Relaxed surfaces of Ti3Pt21Mg2Cu2 (R-3m)

Miller indices refer to the conventional cell with roughly a = 5.5 Å, c = 47.4 Å. A slab's termination, or an adsorbate's site, needn't be the most stable one. Unless it was free, the lattice is the bulk crystal's, which may come from another functional.

A (0001) slab (2 Cu, 2 Mg, 21 Pt and 3 Ti atoms), relaxed in RPBE:
28
Lattice="5.5956 0 0 -2.7978 4.8459 0 0 0 28.4717" pbc="T T F"
Cu 0 0 7.367
Pt -1.379 2.435 7.394
Pt 1.379 2.435 7.394
Pt 0 4.822 7.394
Ti 0 3.231 9.536
Pt 1.391 0.803 9.676
Pt 4.204 0.803 9.676
Pt 2.798 3.24 9.676
Pt 0 1.616 11.948
Mg 2.798 1.615 11.94
Pt -1.398 4.038 11.948
Pt 1.398 4.038 11.948
Ti 0 0 14.236
Pt 2.798 0 14.236
Pt -1.399 2.423 14.236
Pt 1.399 2.423 14.236
Pt 1.4 0.808 16.523
Pt 4.196 0.808 16.523
Mg 0 3.231 16.531
Pt 2.798 3.23 16.523
Pt 0 1.606 18.796
Pt -1.407 4.043 18.796
Pt 1.407 4.043 18.796
Ti 2.798 1.615 18.935
Cu 0 0 21.104
Pt 2.798 0.023 21.078
Pt 1.419 2.411 21.078
Pt 4.176 2.411 21.078

A (0001) slab with H added as an adsorbate (6 Cu, 1 H, 6 Mg, 63 Pt and 9 Ti atoms), relaxed in RPBE with the first 48 atoms held:
85
Lattice="0 9.6918 0 -8.3934 4.8459 0 0 0 28.4717" pbc="T T F"
Cu 0 0 6.117
Pt -4.217 2.435 6.144
Pt -1.379 2.435 6.144
Pt -5.596 4.822 6.144
Cu -2.798 4.846 6.117
Pt 0 4.822 6.144
Pt -7.015 7.281 6.144
Pt -4.176 7.281 6.144
Pt -1.419 7.281 6.144
Cu -5.596 9.692 6.117
Pt -2.798 9.668 6.144
Pt -6.974 12.127 6.144
Ti -5.596 3.231 8.286
Ti 0 3.231 8.286
Ti -2.798 8.077 8.286
Pt -1.391 0.803 8.426
Pt -2.798 3.24 8.426
Pt -7.002 5.649 8.426
Pt -4.189 5.649 8.426
Pt -1.407 5.649 8.426
Pt -5.596 8.086 8.426
Pt 0 8.086 8.426
Pt -6.987 10.495 8.426
Pt -4.204 10.495 8.426
Mg -2.798 1.615 10.69
Pt 0 1.616 10.698
Pt -6.994 4.038 10.698
Pt -4.197 4.038 10.698
Pt -1.398 4.038 10.698
Mg -5.596 6.461 10.69
Pt -2.798 6.462 10.698
Mg 0 6.461 10.69
Pt -6.995 8.884 10.698
Pt -4.196 8.884 10.698
Pt -1.4 8.884 10.698
Pt -5.596 11.308 10.698
Ti 0 0 12.986
Pt -4.197 2.423 12.986
Pt -1.399 2.423 12.986
Pt -5.596 4.846 12.986
Ti -2.798 4.846 12.986
Pt 0 4.846 12.986
Pt -6.994 7.269 12.986
Pt -4.197 7.269 12.986
Pt -1.399 7.269 12.986
Ti -5.596 9.692 12.986
Pt -2.798 9.692 12.986
Pt -6.994 12.115 12.986
Pt -1.401 0.809 15.277
Mg -5.594 3.23 15.278
Pt -2.797 3.23 15.279
Mg -0.004 3.232 15.281
Pt -6.992 5.651 15.27
Pt -4.196 5.658 15.272
Pt -1.4 5.658 15.27
Pt -5.6 8.075 15.27
Mg -2.801 8.079 15.281
Pt -6.998 10.497 15.272
Pt -4.196 10.499 15.279
Pt -8.39 12.921 15.27
Pt -0.006 1.611 17.542
Pt -7.008 4.046 17.542
Pt -4.194 4.046 17.543
Pt -2.795 6.454 17.543
Pt -6.987 8.885 17.543
Pt -1.398 8.891 17.542
Pt -5.601 11.301 17.543
Pt -1.414 4.033 17.558
Pt -4.2 8.9 17.558
Ti -2.796 1.615 17.709
Ti -5.596 6.464 17.676
Ti -0.003 6.46 17.676
Pt -4.201 2.425 19.823
Cu -8.366 4.83 19.844
Pt -5.592 4.878 19.822
Pt -0.008 4.862 19.82
Pt -1.378 7.245 19.823
Pt -6.964 7.262 19.823
Pt -4.215 7.268 19.82
Pt -7.021 12.095 19.822
Pt -1.423 2.42 19.878
Cu -2.805 4.85 19.856
Cu -5.602 9.696 19.856
Pt -2.808 9.714 19.878
H -1.978 1.142 20.98

A (0001) slab with H added as an adsorbate (6 Cu, 1 H, 6 Mg, 63 Pt and 9 Ti atoms), relaxed in RPBE with the first 48 atoms held:
85
Lattice="0 9.6918 0 -8.3934 4.8459 0 0 0 28.4717" pbc="T T F"
Cu 0 0 6.117
Pt -4.217 2.435 6.144
Pt -1.379 2.435 6.144
Pt -5.596 4.822 6.144
Cu -2.798 4.846 6.117
Pt 0 4.822 6.144
Pt -7.015 7.281 6.144
Pt -4.176 7.281 6.144
Pt -1.419 7.281 6.144
Cu -5.596 9.692 6.117
Pt -2.798 9.668 6.144
Pt -6.974 12.127 6.144
Ti -5.596 3.231 8.286
Ti 0 3.231 8.286
Ti -2.798 8.077 8.286
Pt -1.391 0.803 8.426
Pt -2.798 3.24 8.426
Pt -7.002 5.649 8.426
Pt -4.189 5.649 8.426
Pt -1.407 5.649 8.426
Pt -5.596 8.086 8.426
Pt 0 8.086 8.426
Pt -6.987 10.495 8.426
Pt -4.204 10.495 8.426
Mg -2.798 1.615 10.69
Pt 0 1.616 10.698
Pt -6.994 4.038 10.698
Pt -4.197 4.038 10.698
Pt -1.398 4.038 10.698
Mg -5.596 6.461 10.69
Pt -2.798 6.462 10.698
Mg 0 6.461 10.69
Pt -6.995 8.884 10.698
Pt -4.196 8.884 10.698
Pt -1.4 8.884 10.698
Pt -5.596 11.308 10.698
Ti 0 0 12.986
Pt -4.197 2.423 12.986
Pt -1.399 2.423 12.986
Pt -5.596 4.846 12.986
Ti -2.798 4.846 12.986
Pt 0 4.846 12.986
Pt -6.994 7.269 12.986
Pt -4.197 7.269 12.986
Pt -1.399 7.269 12.986
Ti -5.596 9.692 12.986
Pt -2.798 9.692 12.986
Pt -6.994 12.115 12.986
Pt -1.4 0.808 15.278
Mg -5.593 3.229 15.28
Pt -2.798 3.23 15.278
Mg -0.002 3.229 15.28
Pt -6.991 5.65 15.271
Pt -4.196 5.658 15.271
Pt -1.4 5.658 15.271
Pt -5.6 8.075 15.271
Mg -2.798 8.079 15.28
Pt -6.998 10.496 15.271
Pt -4.196 10.5 15.278
Pt -8.389 12.921 15.271
Pt -0.004 1.608 17.547
Pt -7.003 4.043 17.543
Pt -4.188 4.038 17.547
Pt -1.408 4.038 17.547
Pt -2.798 6.452 17.543
Pt -6.986 8.889 17.543
Pt -4.201 8.892 17.547
Pt -1.395 8.892 17.547
Pt -5.591 11.3 17.547
Ti -2.798 1.615 17.695
Ti -5.596 6.461 17.676
Ti 0 6.461 17.676
Pt -5.593 4.87 19.82
Pt -0.003 4.87 19.82
Pt -6.975 7.255 19.82
Pt -4.219 7.259 19.82
Pt -1.377 7.259 19.82
Pt -7.014 12.1 19.82
Pt -4.185 2.416 19.865
Pt -1.411 2.416 19.865
Cu -8.382 4.84 19.853
Cu -2.798 4.859 19.853
Cu -5.607 9.685 19.853
Pt -2.798 9.705 19.865
H -2.798 1.615 20.866

A (0001) slab with H added as an adsorbate (6 Cu, 1 H, 6 Mg, 63 Pt and 9 Ti atoms), relaxed in RPBE with the first 48 atoms held:
85
Lattice="0 9.6918 0 -8.3934 4.8459 0 0 0 28.4717" pbc="T T F"
Cu 0 0 6.117
Pt -4.217 2.435 6.144
Pt -1.379 2.435 6.144
Pt -5.596 4.822 6.144
Cu -2.798 4.846 6.117
Pt 0 4.822 6.144
Pt -7.015 7.281 6.144
Pt -4.176 7.281 6.144
Pt -1.419 7.281 6.144
Cu -5.596 9.692 6.117
Pt -2.798 9.668 6.144
Pt -6.974 12.127 6.144
Ti -5.596 3.231 8.286
Ti 0 3.231 8.286
Ti -2.798 8.077 8.286
Pt -1.391 0.803 8.426
Pt -2.798 3.24 8.426
Pt -7.002 5.649 8.426
Pt -4.189 5.649 8.426
Pt -1.407 5.649 8.426
Pt -5.596 8.086 8.426
Pt 0 8.086 8.426
Pt -6.987 10.495 8.426
Pt -4.204 10.495 8.426
Mg -2.798 1.615 10.69
Pt 0 1.616 10.698
Pt -6.994 4.038 10.698
Pt -4.197 4.038 10.698
Pt -1.398 4.038 10.698
Mg -5.596 6.461 10.69
Pt -2.798 6.462 10.698
Mg 0 6.461 10.69
Pt -6.995 8.884 10.698
Pt -4.196 8.884 10.698
Pt -1.4 8.884 10.698
Pt -5.596 11.308 10.698
Ti 0 0 12.986
Pt -4.197 2.423 12.986
Pt -1.399 2.423 12.986
Pt -5.596 4.846 12.986
Ti -2.798 4.846 12.986
Pt 0 4.846 12.986
Pt -6.994 7.269 12.986
Pt -4.197 7.269 12.986
Pt -1.399 7.269 12.986
Ti -5.596 9.692 12.986
Pt -2.798 9.692 12.986
Pt -6.994 12.115 12.986
Mg -5.591 3.229 15.28
Pt -2.791 3.226 15.274
Pt -1.392 5.65 15.274
Pt -6.99 5.653 15.28
Pt -4.194 5.652 15.277
Mg -8.387 8.073 15.286
Pt -5.593 8.073 15.28
Mg -2.794 8.073 15.28
Pt 0 8.072 15.273
Pt -6.988 10.503 15.267
Pt -4.193 10.501 15.273
Pt -1.398 10.493 15.267
Pt -4.182 4.034 17.546
Pt -1.393 4.035 17.548
Pt -2.787 6.45 17.546
Pt -4.194 8.888 17.542
Pt -1.383 8.9 17.544
Pt -5.601 11.286 17.544
Pt -6.996 13.726 17.542
Pt -8.362 6.452 17.562
Pt -6.971 8.862 17.562
Ti -2.786 1.613 17.674
Ti -5.577 6.45 17.69
Ti -8.386 11.298 17.674
Pt -1.424 2.404 19.825
Pt -5.582 4.863 19.822
Pt -4.205 7.249 19.822
Pt -1.371 7.26 19.818
Pt -8.389 9.723 19.825
Pt -2.796 9.713 19.827
Pt -7.012 12.102 19.827
Pt -4.175 12.096 19.818
Cu -2.79 4.842 19.852
Pt -6.981 7.261 19.901
Cu -5.59 9.694 19.862
Cu -8.392 14.532 19.862
H -6.507 6.987 21.391

A (0001) slab with OH added as an adsorbate (6 Cu, 1 H, 6 Mg, 1 O, 63 Pt and 9 Ti atoms), relaxed in RPBE with the first 48 atoms held:
86
Lattice="0 9.6918 0 -8.3934 4.8459 0 0 0 28.4717" pbc="T T F"
Cu 0 0 6.117
Pt -4.217 2.435 6.144
Pt -1.379 2.435 6.144
Pt -5.596 4.822 6.144
Cu -2.798 4.846 6.117
Pt 0 4.822 6.144
Pt -7.015 7.281 6.144
Pt -4.176 7.281 6.144
Pt -1.419 7.281 6.144
Cu -5.596 9.692 6.117
Pt -2.798 9.668 6.144
Pt -6.974 12.127 6.144
Ti -5.596 3.231 8.286
Ti 0 3.231 8.286
Ti -2.798 8.077 8.286
Pt -1.391 0.803 8.426
Pt -2.798 3.24 8.426
Pt -7.002 5.649 8.426
Pt -4.189 5.649 8.426
Pt -1.407 5.649 8.426
Pt -5.596 8.086 8.426
Pt 0 8.086 8.426
Pt -6.987 10.495 8.426
Pt -4.204 10.495 8.426
Mg -2.798 1.615 10.69
Pt 0 1.616 10.698
Pt -6.994 4.038 10.698
Pt -4.197 4.038 10.698
Pt -1.398 4.038 10.698
Mg -5.596 6.461 10.69
Pt -2.798 6.462 10.698
Mg 0 6.461 10.69
Pt -6.995 8.884 10.698
Pt -4.196 8.884 10.698
Pt -1.4 8.884 10.698
Pt -5.596 11.308 10.698
Ti 0 0 12.986
Pt -4.197 2.423 12.986
Pt -1.399 2.423 12.986
Pt -5.596 4.846 12.986
Ti -2.798 4.846 12.986
Pt 0 4.846 12.986
Pt -6.994 7.269 12.986
Pt -4.197 7.269 12.986
Pt -1.399 7.269 12.986
Ti -5.596 9.692 12.986
Pt -2.798 9.692 12.986
Pt -6.994 12.115 12.986
Pt -1.4 0.811 15.261
Mg -5.59 3.231 15.287
Pt -2.809 3.229 15.292
Pt -1.397 5.647 15.27
Pt -6.993 5.655 15.279
Pt -4.199 5.651 15.279
Mg -8.391 8.081 15.287
Pt -5.599 8.076 15.279
Mg -2.803 8.073 15.266
Pt -7.002 10.491 15.292
Pt -4.202 10.504 15.27
Pt -8.392 12.92 15.261
Pt 0 1.612 17.544
Pt -6.997 4.04 17.544
Pt -1.403 4.04 17.549
Pt -2.773 6.456 17.534
Pt -4.189 8.909 17.534
Pt -1.39 8.889 17.506
Pt -5.596 11.303 17.549
Pt -4.211 4.087 17.608
Ti -5.582 6.469 17.648
Pt -6.96 8.847 17.608
Ti -2.789 1.626 17.671
Ti -8.38 11.31 17.671
Pt -4.153 2.415 19.821
Pt -1.405 2.422 19.826
Pt -4.149 7.297 19.78
Pt -1.359 7.259 19.824
Cu -0.073 9.65 19.751
Pt -8.379 9.734 19.821
Pt -2.787 9.732 19.824
Pt -6.998 12.11 19.826
Pt -5.54 4.896 19.854
Cu -2.748 4.859 19.863
Pt -6.923 7.292 19.854
Cu -5.559 9.728 19.863
O -6.401 5.996 21.586
H -7.207 5.531 21.878

A (0001) slab with OH added as an adsorbate (6 Cu, 1 H, 6 Mg, 1 O, 63 Pt and 9 Ti atoms), relaxed in RPBE with the first 48 atoms held:
86
Lattice="0 9.6918 0 -8.3934 4.8459 0 0 0 28.4717" pbc="T T F"
Cu 0 0 6.117
Pt -4.217 2.435 6.144
Pt -1.379 2.435 6.144
Pt -5.596 4.822 6.144
Cu -2.798 4.846 6.117
Pt 0 4.822 6.144
Pt -7.015 7.281 6.144
Pt -4.176 7.281 6.144
Pt -1.419 7.281 6.144
Cu -5.596 9.692 6.117
Pt -2.798 9.668 6.144
Pt -6.974 12.127 6.144
Ti -5.596 3.231 8.286
Ti 0 3.231 8.286
Ti -2.798 8.077 8.286
Pt -1.391 0.803 8.426
Pt -2.798 3.24 8.426
Pt -7.002 5.649 8.426
Pt -4.189 5.649 8.426
Pt -1.407 5.649 8.426
Pt -5.596 8.086 8.426
Pt 0 8.086 8.426
Pt -6.987 10.495 8.426
Pt -4.204 10.495 8.426
Mg -2.798 1.615 10.69
Pt 0 1.616 10.698
Pt -6.994 4.038 10.698
Pt -4.197 4.038 10.698
Pt -1.398 4.038 10.698
Mg -5.596 6.461 10.69
Pt -2.798 6.462 10.698
Mg 0 6.461 10.69
Pt -6.995 8.884 10.698
Pt -4.196 8.884 10.698
Pt -1.4 8.884 10.698
Pt -5.596 11.308 10.698
Ti 0 0 12.986
Pt -4.197 2.423 12.986
Pt -1.399 2.423 12.986
Pt -5.596 4.846 12.986
Ti -2.798 4.846 12.986
Pt 0 4.846 12.986
Pt -6.994 7.269 12.986
Pt -4.197 7.269 12.986
Pt -1.399 7.269 12.986
Ti -5.596 9.692 12.986
Pt -2.798 9.692 12.986
Pt -6.994 12.115 12.986
Pt -1.393 0.812 15.281
Pt -2.792 3.229 15.27
Pt -1.395 5.65 15.27
Pt -6.992 5.653 15.28
Pt -4.197 5.654 15.274
Mg -8.386 8.072 15.292
Pt -5.594 8.075 15.28
Mg -2.794 8.076 15.274
Pt 0 8.073 15.267
Pt -6.995 10.493 15.281
Pt -4.194 10.501 15.267
Mg -5.593 12.919 15.274
Pt -4.182 4.032 17.536
Pt -1.397 4.037 17.546
Pt -2.786 6.452 17.536
Pt -4.193 8.894 17.535
Pt -1.388 8.901 17.535
Pt -5.605 11.289 17.535
Pt -7.002 13.722 17.535
Pt -8.35 6.454 17.592
Pt -6.967 8.85 17.592
Ti -2.798 1.616 17.666
Ti -5.59 6.458 17.69
Ti -0.001 6.461 17.666
Pt -1.468 2.416 19.807
Pt -5.579 4.864 19.802
Cu -2.81 4.853 19.848
Pt -0.028 4.909 19.807
Pt -4.204 7.245 19.802
Pt -1.386 7.28 19.822
Cu -5.58 9.726 19.838
Pt -2.814 9.716 19.826
Cu -0.021 9.661 19.838
Pt -7.023 12.117 19.826
Pt -4.2 12.098 19.822
Pt -7.027 7.288 19.894
O -6.972 7.256 21.904
H -6.166 6.791 22.196

A (0001) slab with OH added as an adsorbate (6 Cu, 1 H, 6 Mg, 1 O, 63 Pt and 9 Ti atoms), relaxed in RPBE with the first 48 atoms held:
86
Lattice="0 9.6918 0 -8.3934 4.8459 0 0 0 28.4717" pbc="T T F"
Cu 0 0 6.117
Pt -4.217 2.435 6.144
Pt -1.379 2.435 6.144
Pt -5.596 4.822 6.144
Cu -2.798 4.846 6.117
Pt 0 4.822 6.144
Pt -7.015 7.281 6.144
Pt -4.176 7.281 6.144
Pt -1.419 7.281 6.144
Cu -5.596 9.692 6.117
Pt -2.798 9.668 6.144
Pt -6.974 12.127 6.144
Ti -5.596 3.231 8.286
Ti 0 3.231 8.286
Ti -2.798 8.077 8.286
Pt -1.391 0.803 8.426
Pt -2.798 3.24 8.426
Pt -7.002 5.649 8.426
Pt -4.189 5.649 8.426
Pt -1.407 5.649 8.426
Pt -5.596 8.086 8.426
Pt 0 8.086 8.426
Pt -6.987 10.495 8.426
Pt -4.204 10.495 8.426
Mg -2.798 1.615 10.69
Pt 0 1.616 10.698
Pt -6.994 4.038 10.698
Pt -4.197 4.038 10.698
Pt -1.398 4.038 10.698
Mg -5.596 6.461 10.69
Pt -2.798 6.462 10.698
Mg 0 6.461 10.69
Pt -6.995 8.884 10.698
Pt -4.196 8.884 10.698
Pt -1.4 8.884 10.698
Pt -5.596 11.308 10.698
Ti 0 0 12.986
Pt -4.197 2.423 12.986
Pt -1.399 2.423 12.986
Pt -5.596 4.846 12.986
Ti -2.798 4.846 12.986
Pt 0 4.846 12.986
Pt -6.994 7.269 12.986
Pt -4.197 7.269 12.986
Pt -1.399 7.269 12.986
Ti -5.596 9.692 12.986
Pt -2.798 9.692 12.986
Pt -6.994 12.115 12.986
Pt -2.802 3.23 15.269
Mg -0.001 3.225 15.283
Pt -6.999 5.659 15.274
Pt -4.201 5.655 15.266
Pt -1.397 5.65 15.268
Pt -5.592 8.082 15.265
Mg -2.797 8.082 15.28
Pt -0.005 8.075 15.277
Pt -6.995 10.502 15.283
Pt -4.202 10.512 15.292
Pt -1.404 10.501 15.277
Mg -5.604 12.916 15.291
Pt -7.002 4.049 17.549
Pt -4.19 4.026 17.531
Pt -1.406 4.031 17.537
Pt -2.814 6.445 17.522
Pt -6.985 8.867 17.541
Pt -4.205 8.899 17.539
Pt -8.388 6.429 17.564
Pt -1.385 8.885 17.554
Pt -5.656 11.289 17.624
Ti -5.594 6.462 17.653
Ti -8.385 11.301 17.672
Ti -2.793 11.302 17.664
Pt -4.139 2.411 19.811
Pt -1.402 2.406 19.829
Pt -5.513 4.909 19.77
Pt -1.431 7.188 19.765
Pt -6.95 7.272 19.828
Pt -4.213 7.298 19.815
Pt -8.392 9.696 19.815
Pt -2.794 9.713 19.819
Pt -6.989 12.137 19.834
Cu -2.777 4.822 19.854
Cu -5.591 9.681 19.868
Cu -0.031 0.094 20.094
O -7.692 13.287 21.515
H -8.383 12.789 21.987
